Relaxed structures from a DFT study of interstitial O in amorphous InGaZnO4 of low density (4.75 g/cm³)

They can include metastable forms and reference structures, such as a clean host or a free molecule. Learned potentials proposed many of the starting structures, and made any amorphous part.

A periodic cell (24 Ga, 24 In, 97 O and 24 Zn atoms, charge -2), relaxed in HSE06:
169
Lattice="13.9184 0 0 0 13.9184 0 0 0 13.9184" pbc="T T T"
O 6.382 2.3 0.035
O 1.364 6.19 0.279
In 13.913 4.485 0.402
O 12.604 11.643 0.405
O 9.785 12.432 0.381
Ga 9.853 10.587 0.473
O 6.058 12.071 0.556
O 13.277 8.805 0.738
O 0.518 0.312 0.832
O 4.537 9.54 0.765
In 6.132 0.246 0.906
In 0.508 10.586 0.852
O 11.392 0.685 1.02
O 9.025 2.747 0.97
O 6.606 5.146 1.098
O 10.168 7.09 1.319
O 12.771 2.978 1.438
In 6.5 10.239 1.387
Zn 7.311 3.408 1.556
Ga 13.097 1.192 1.66
O 2.49 12.331 1.723
In 0.524 7.376 1.801
O 13.21 5.732 1.861
O 4.257 7.161 1.856
Zn 9.753 13.766 1.901
In 10.758 2.812 2.001
O 7.091 8.378 2.141
O 1.893 9.109 2.086
O 10.315 10.048 2.167
Zn 11.948 11.341 2.209
O 7.82 0.302 2.267
Zn 11.468 6.016 2.362
In 6.126 6.543 2.545
Ga 3.729 8.854 2.451
In 9.042 7.972 2.8
O 13.841 11.12 2.781
O 7.769 11.392 2.895
Ga 3.872 12.242 2.91
O 5.267 13.413 2.869
O 10.663 4.443 3.214
O 4.71 10.564 3.21
O 10.695 12.488 3.151
O 13.346 0.651 3.378
Ga 6.97 12.936 3.422
O 10.278 1.351 3.516
O 7.246 3.189 3.464
In 0.73 12.945 3.46
O 8.127 6.161 3.672
Zn 0.823 9.613 3.708
Ga 9.449 11.027 3.667
O 13.881 7.922 3.783
O 10.785 6.999 4.048
In 8.323 1.607 4.116
O 5.362 5.544 4.193
O 2.655 12.701 4.325
Ga 9.734 5.489 4.359
O 3.776 8.422 4.404
O 9.032 9.289 4.356
In 11.674 13.802 4.517
Zn 12.208 8.091 4.632
Ga 5.179 9.838 4.908
O 7.409 13.849 4.934
In 7.038 4.563 5.001
O 13.323 12.615 5.078
O 6.311 8.386 5.378
O 1.32 10.292 5.436
O 9.871 11.509 5.426
O 6.759 10.855 5.566
In 5.027 6.78 5.791
Ga 7.857 9.307 5.755
O 12.07 9.523 5.847
Ga 2.615 11.649 5.804
O 9.083 4.732 5.865
O 7.594 2.408 6.095
Zn 13.358 11.005 6.066
In 2.614 8.797 6.236
O 3.994 10.497 6.158
O 10.769 0.362 6.29
Ga 10.558 10.209 6.557
In 6.727 0.649 6.821
O 6.366 5.491 6.753
Zn 9.632 12.826 6.844
O 5.257 13.01 6.982
O 9.082 9.22 7.127
Ga 6.621 11.76 7.149
O 3.71 7.386 7.195
In 8.846 3.43 7.405
O 2.181 12.277 7.443
O 7.913 13.03 7.596
O 13.505 11.186 7.94
Zn 11.314 1.002 7.953
O 10.551 11.39 8.07
Zn 3.758 13.078 8.097
O 1.935 9.232 8.168
O 10.23 2.454 8.439
O 6.984 10.525 8.468
Ga 1.277 10.922 8.492
O 5.974 1.306 8.618
Zn 6.488 5.465 8.619
Zn 8.932 10.379 8.781
Zn 3.544 8.496 9.032
O 7.708 3.793 9.094
Zn 12.288 12.092 9.091
O 12.289 0.179 9.31
O 5.068 4.262 9.331
Ga 6.177 2.847 9.554
O 4.244 10.291 9.649
O 3.686 13.66 9.887
Ga 5.983 10.601 9.99
Zn 5.656 0.063 10.108
O 7.181 6.552 10.091
O 4.385 7.086 10.096
O 1.5 11.394 10.215
O 0.642 2.011 10.285
Zn 9.948 2.917 10.287
Zn 2.382 1.05 10.538
O 9.99 4.983 10.482
Ga 12.825 1.398 10.583
O 9.43 10.069 10.615
Zn 3.299 11.758 10.643
O 6.303 12.265 10.732
O 11.864 2.948 10.833
In 3.911 5.06 10.773
O 12.535 11.072 10.774
O 1.959 5.572 10.947
Ga 5.863 7.535 11.015
Ga 8.433 5.673 11.099
O 6.557 9.243 11.149
O 5.946 1.873 11.181
O 3.119 2.835 11.169
In 1.134 3.7 11.391
Ga 10.88 10.889 11.398
Zn 0.386 10.544 11.49
In 11.722 4.939 11.615
O 9.019 2.096 11.815
O 10.46 12.66 11.764
O 0.004 8.647 11.924
In 8.421 9.027 12.071
O 13.629 5.029 12.247
O 1.956 0.242 12.264
O 12.958 0.641 12.285
O 7.645 4.502 12.307
In 1.345 7.062 12.309
Ga 7.347 1.771 12.412
O 8.82 7.05 12.372
O 4.003 11.728 12.444
O 11.627 7.05 12.525
O 3.032 8.211 12.616
Zn 5.895 12.202 12.605
O 4.675 4.45 12.661
Zn 8.872 13.056 12.663
In 4.4 2.372 12.774
O 5.842 6.979 12.772
O 7.256 13.891 12.873
Ga 12.437 8.587 13.031
O 10.868 9.775 12.968
Ga 0.631 1.125 13.121
O 1.552 11.073 13.142
Zn 9.249 3.508 13.162
Zn 3.3 10.026 13.159
Ga 6.236 5.232 13.254
O 1.046 2.909 13.36
O 10.646 4.759 13.432
In 11.767 13.234 13.364
Ga 10.179 6.549 13.537
In 2.798 12.962 13.684
O 8.179 10.034 13.832
O 4.262 0.622 13.882
Zn 4.341 7.605 13.898

A periodic cell (24 Ga, 24 In, 96 O and 24 Zn atoms), relaxed in r2SCAN:
168
Lattice="13.9184 0 0 0 13.9184 0 0 0 13.9184" pbc="T T T"
O 6.367 2.223 0.07
O 1.554 6.175 0.282
In 0.146 4.434 0.443
Ga 10.346 10.73 0.434
O 12.24 11.541 0.442
O 9.78 12.543 0.532
O 13.279 8.675 0.623
O 5.871 11.842 0.611
In 0.266 10.542 0.732
O 0.47 0.193 0.801
O 8.969 2.694 0.947
In 6.093 0.171 0.97
O 11.397 0.771 1.03
O 6.593 5.161 1.122
O 10.42 7.141 1.265
O 12.828 2.998 1.402
In 7.059 10.387 1.358
Ga 13.121 1.214 1.637
Zn 7.275 3.388 1.555
O 4.598 7.723 1.719
In 0.598 7.371 1.785
O 7.433 8.454 1.845
O 2.474 12.329 1.76
In 10.768 2.881 1.867
O 13.379 5.679 1.917
Zn 9.735 13.895 1.967
O 1.934 9.097 2.083
O 10.38 10.094 2.192
O 7.774 0.345 2.32
Zn 11.625 6.005 2.353
In 6.361 6.715 2.479
Zn 12.001 11.478 2.452
In 9.326 8.068 2.746
O 13.873 11.139 2.679
Ga 3.587 8.751 2.829
Ga 3.87 12.167 2.923
O 5.29 13.304 2.926
O 7.834 11.477 2.992
O 10.687 4.483 3.135
O 4.57 10.408 3.248
O 10.689 12.589 3.228
In 0.812 12.995 3.336
O 13.424 0.722 3.36
O 10.312 1.428 3.482
O 7.269 3.258 3.47
Ga 7.013 13.018 3.54
O 8.225 6.308 3.595
O 13.872 7.99 3.723
Zn 0.812 9.67 3.691
Ga 9.525 11.092 3.72
O 10.889 7.015 4.014
O 5.455 5.733 4.083
In 8.39 1.718 4.18
Ga 9.776 5.53 4.295
O 9.074 9.337 4.336
O 2.687 12.694 4.329
In 11.742 0.017 4.524
O 3.511 8.096 4.54
Zn 12.25 8.144 4.645
O 13.334 12.589 4.928
In 7.044 4.661 4.974
Ga 5.29 10.033 4.976
O 7.522 13.915 5.019
O 6.298 8.484 5.215
O 1.304 10.299 5.435
O 9.877 11.533 5.485
O 6.83 10.95 5.606
Ga 7.89 9.326 5.713
O 9.091 4.808 5.808
In 5.006 6.859 5.761
Ga 2.588 11.65 5.805
O 12.091 9.561 5.853
Zn 13.362 11.062 6.032
O 7.618 2.496 6.126
O 3.973 10.475 6.135
O 10.777 0.421 6.286
In 2.561 8.767 6.315
Ga 10.575 10.217 6.586
O 6.355 5.565 6.741
In 6.802 0.72 6.888
Zn 9.667 12.872 6.867
O 5.318 13.049 6.977
O 9.073 9.217 7.111
Ga 6.686 11.823 7.235
O 3.837 7.487 7.305
In 8.869 3.558 7.419
O 2.224 12.281 7.463
O 7.975 13.075 7.69
O 13.522 11.262 7.901
Zn 11.271 1.061 7.965
O 10.547 11.391 8.096
Zn 3.806 13.121 8.058
O 1.916 9.237 8.226
O 10.224 2.521 8.457
O 6.967 10.525 8.507
Ga 1.275 10.945 8.492
Zn 6.461 5.503 8.618
O 6.023 1.334 8.682
Zn 8.915 10.347 8.764
Zn 12.252 12.134 9.019
O 7.742 3.871 9.14
Zn 3.578 8.486 9.06
O 12.233 0.182 9.294
O 5.12 4.262 9.385
Ga 6.254 2.865 9.645
O 4.247 10.231 9.781
O 3.714 13.667 9.867
Zn 5.695 0.067 10.131
O 7.177 6.583 10.113
Ga 6.001 10.565 10.061
O 4.372 7.103 10.198
O 1.528 11.358 10.233
O 0.641 1.95 10.306
Zn 9.909 2.896 10.316
Zn 2.399 1.027 10.532
O 9.475 9.932 10.529
Ga 12.811 1.365 10.571
O 9.982 4.933 10.569
Zn 3.333 11.834 10.561
O 12.509 11.121 10.694
In 3.942 5.053 10.814
O 6.229 12.251 10.796
O 11.855 2.906 10.862
O 1.964 5.519 10.891
Ga 8.414 5.658 11.101
Ga 5.882 7.553 11.074
O 5.999 1.815 11.239
O 3.156 2.783 11.168
O 6.604 9.254 11.267
Ga 10.866 10.841 11.297
In 1.17 3.644 11.385
Zn 0.272 10.523 11.375
In 11.747 4.848 11.68
O 9.005 2.051 11.837
O 13.905 8.591 11.806
O 10.275 12.489 11.855
In 8.542 9.011 12.111
O 1.932 0.178 12.227
O 12.907 0.564 12.263
O 7.594 4.499 12.301
O 13.699 5.038 12.302
In 1.22 6.93 12.253
O 11.6 6.922 12.428
Ga 7.389 1.589 12.493
O 8.772 7.008 12.467
O 3.874 11.628 12.461
O 2.894 8.197 12.64
Zn 2.902 10.01 12.603
Zn 5.758 12.147 12.649
O 4.628 4.425 12.741
In 4.433 2.313 12.79
O 5.725 6.966 12.829
Ga 12.423 8.454 12.907
O 10.925 9.652 12.855
Zn 8.633 12.522 12.87
O 7.19 13.723 13.002
Ga 0.59 1.043 13.081
Zn 9.16 3.507 13.145
O 1.332 11.123 13.072
Ga 6.208 5.222 13.277
In 11.557 13.331 13.344
O 1.074 2.814 13.351
O 10.64 4.664 13.52
Ga 10.19 6.467 13.547
O 8.469 10.441 13.628
In 2.711 12.925 13.707
Zn 4.111 7.442 13.841
O 4.263 0.497 13.864
